Relaxed structures: Fm-3m TiC(100) on I41/amd HfSiO4(110)

6 cells of TiC(100) on 2 of HfSiO4(110), with [011] along [001]; the film is strained by +1.1% and −2.5% in the plane and +0.5% along its normal. The learned potential PET-MAD placed the film on the substrate, for up to three pairs of terminations. DFT then relaxed up to 6 Å on each side of the interface, with the rest of the substrate held and the rest of the film rigid, and the same atoms of each slab alone.

The interface (36 C, 16 Hf, 64 O, 16 Si and 36 Ti atoms), relaxed in r2SCAN+rVV10:
168
Lattice="3.2248 5.0152 0 -7.7998 5.0152 0 0 0 44.8" pbc="T T F"
O -0.925 3.926 6.936
O -3.213 8.941 6.936
O -1.344 1.078 6.952
O -3.632 6.093 6.952
Si -1.143 2.507 7.733
Si -3.43 7.522 7.733
Hf -5.045 5.013 7.994
Hf 0.467 5.013 7.994
O -2.492 2.213 8.685
O 0.192 2.814 8.703
O -4.78 7.228 8.685
O -2.095 7.83 8.703
O -3.614 4.593 9.39
O 1.898 4.593 9.39
O -6.482 5.442 9.379
O -0.97 5.442 9.379
Si -0.001 0.001 10.234
Hf -3.9 2.509 10.201
Hf 1.612 2.509 10.201
Si -2.289 5.016 10.234
O -0.131 1.361 11.091
O -2.152 3.653 11.086
O -2.419 6.377 11.091
O -4.44 8.668 11.086
O -4.907 3.651 11.682
O 0.606 3.651 11.682
O -5.18 6.379 11.679
O 0.333 6.379 11.679
Hf -1.144 2.508 12.543
Si -5.044 5.015 12.543
Si 0.469 5.015 12.543
Hf -3.431 7.523 12.543
O -6.348 4.573 13.401
O -0.835 4.574 13.401
O -3.74 5.457 13.401
O 1.773 5.457 13.401
O 0.308 2.066 14.004
O -2.596 2.949 14.004
O -1.979 7.081 14.004
O -4.883 7.965 14.004
Hf 0 0 14.862
Si -3.9 2.508 14.862
Si 1.612 2.508 14.862
Hf -2.288 5.015 14.862
O -4.039 3.877 15.72
O 1.473 3.877 15.72
O -6.048 6.153 15.72
O -0.536 6.153 15.72
O -1.005 1.138 16.322
O -1.283 3.877 16.322
O -3.292 6.153 16.322
O -3.571 8.893 16.322
Si -1.144 2.508 17.18
Hf -5.044 5.015 17.18
Hf 0.469 5.015 17.18
Si -3.431 7.523 17.18
O -2.448 2.066 18.038
O 0.16 2.949 18.038
O -4.735 7.081 18.038
O -2.127 7.965 18.038
O -3.592 4.574 18.64
O 1.921 4.574 18.64
O -6.496 5.457 18.64
O -0.984 5.457 18.64
Si 0 0 19.498
Hf -3.9 2.508 19.498
Hf 1.612 2.508 19.498
Si -2.288 5.015 19.498
O -0.149 1.37 20.359
O -2.156 3.648 20.351
O -2.419 6.382 20.351
O -4.426 8.661 20.359
O 0.6 3.674 20.944
O -5.175 6.356 20.945
O -4.876 3.624 21.001
O 0.301 6.407 21.001
Hf -1.17 2.529 21.821
Si -5.017 5.01 21.831
Si 0.441 5.02 21.831
Hf -3.405 7.502 21.821
O -6.34 4.572 22.677
O -0.883 4.57 22.651
O -3.692 5.46 22.652
O 1.765 5.457 22.677
O 0.281 2.166 23.242
O -4.856 7.864 23.242
O -2.522 2.928 23.431
O -2.053 7.102 23.431
Hf 0 0 24.049
Si 1.612 2.507 24.133
Hf -2.288 5.015 24.176
Si -3.9 2.507 24.257
O -4.096 4.027 24.848
O -0.48 6.003 24.848
O 1.774 3.885 24.981
O -6.349 6.145 24.98
C -2.287 5.014 26.745
C -1.272 0.873 26.933
Ti -4.379 4.551 26.936
Ti -0.195 5.478 26.936
C -3.303 9.155 26.933
Ti 2.409 3.764 27.038
Ti -6.984 6.265 27.038
C -3.9 2.507 27.091
Ti -1.754 2.918 27.12
C 0.272 3.329 27.051
C -4.847 6.7 27.051
Ti -2.821 7.111 27.12
C -1.792 2.934 29.164
Ti 0.317 3.36 29.18
C 2.411 3.772 29.171
Ti -6.505 4.192 29.188
C -4.39 4.595 29.153
Ti -2.287 5.014 29.212
C -0.185 5.434 29.153
Ti 1.93 5.837 29.188
C -6.985 6.256 29.171
Ti -4.891 6.669 29.18
C -2.783 7.094 29.164
Ti -0.675 7.522 29.178
C -1.301 0.84 31.329
Ti 0.805 1.257 31.343
C 0.312 3.339 31.343
Ti -4.393 4.591 31.337
C -2.287 5.014 31.319
Ti -0.182 5.438 31.337
C -4.887 6.69 31.343
C -0.675 7.522 31.35
Ti -5.38 8.772 31.343
C -3.273 9.189 31.329
Ti -1.789 2.92 31.351
Ti -2.786 7.109 31.351
Ti -1.3 0.836 33.507
Ti -3.9 2.507 33.507
C -1.794 2.924 33.515
Ti 0.312 3.343 33.507
Ti -6.5 4.179 33.507
C -4.394 4.596 33.515
Ti -2.287 5.015 33.507
C -0.181 5.431 33.515
C -6.994 6.267 33.515
Ti -4.887 6.687 33.507
C -2.781 7.103 33.515
C -5.381 8.775 33.515
Ti 0.806 1.254 35.657
Ti -1.794 2.926 35.657
C 0.311 3.342 35.676
Ti 2.419 3.761 35.657
Ti -4.394 4.597 35.657
C -2.289 5.014 35.676
Ti -0.181 5.433 35.657
C 1.924 5.85 35.676
C -4.889 6.686 35.676
Ti -2.781 7.105 35.657
C -0.676 7.522 35.676
C -3.276 9.193 35.676
Ti -1.3 0.835 37.754
Ti -3.9 2.507 37.754
Ti 0.313 3.343 37.754
Ti -6.499 4.179 37.754
Ti -2.287 5.015 37.754
Ti -4.887 6.686 37.754
C 0.807 1.254 37.857
C -1.793 2.926 37.857
C 2.419 3.762 37.857
C -4.393 4.597 37.857
C -0.181 5.433 37.857
C -2.781 7.105 37.857

The strained slab of Fm-3m TiC(100) alone (36 C and 36 Ti atoms), relaxed in r2SCAN+rVV10:
72
Lattice="3.2248 5.0152 0 -7.7998 5.0152 0 0 0 24" pbc="T T F"
C 0.312 3.339 6.552
C -2.288 5.011 6.552
C 1.925 5.847 6.552
C -4.888 6.683 6.552
C -0.675 7.519 6.552
C -3.275 9.19 6.552
Ti -1.793 2.921 6.654
Ti -4.393 4.593 6.654
Ti -0.181 5.429 6.654
Ti -6.993 6.265 6.654
Ti -2.781 7.1 6.654
Ti -5.381 8.772 6.654
C -1.794 2.921 8.738
C -4.394 4.593 8.738
C -0.181 5.429 8.738
C -6.993 6.264 8.738
C -2.781 7.101 8.738
C -5.381 8.772 8.738
Ti 0.312 3.339 8.77
Ti -2.287 5.011 8.77
Ti 1.925 5.847 8.77
Ti -4.887 6.683 8.77
Ti -0.675 7.518 8.77
Ti -3.275 9.19 8.77
Ti -1.794 2.921 10.924
C 0.312 3.339 10.908
Ti -4.394 4.592 10.924
C -2.288 5.01 10.907
Ti -0.181 5.428 10.924
C 1.925 5.846 10.908
Ti -6.994 6.264 10.924
C -4.887 6.682 10.908
Ti -2.781 7.1 10.924
C -0.675 7.518 10.908
Ti -5.381 8.772 10.923
C -3.275 9.19 10.908
C -1.794 2.92 13.09
Ti 0.312 3.339 13.082
C -4.394 4.591 13.09
Ti -2.287 5.011 13.082
C -0.181 5.427 13.09
Ti 1.925 5.847 13.082
C -6.994 6.263 13.09
Ti -4.887 6.683 13.082
C -2.781 7.099 13.09
Ti -0.675 7.519 13.082
C -5.381 8.771 13.09
Ti -3.275 9.19 13.082
Ti -1.794 2.921 15.233
Ti -4.394 4.593 15.233
Ti -0.181 5.429 15.233
Ti -6.994 6.265 15.233
Ti -2.781 7.101 15.233
Ti -5.381 8.773 15.233
C 0.311 3.338 15.251
C -2.289 5.01 15.251
C 1.924 5.846 15.251
C -4.889 6.682 15.251
C -0.676 7.518 15.251
C -3.276 9.189 15.251
Ti 0.313 3.339 17.329
Ti -2.287 5.01 17.329
Ti 1.925 5.846 17.329
Ti -4.887 6.682 17.329
Ti -0.675 7.518 17.329
Ti -3.275 9.19 17.329
C -1.793 2.921 17.433
C -4.393 4.593 17.433
C -0.181 5.429 17.433
C -6.993 6.265 17.433
C -2.781 7.101 17.433
C -5.381 8.773 17.433
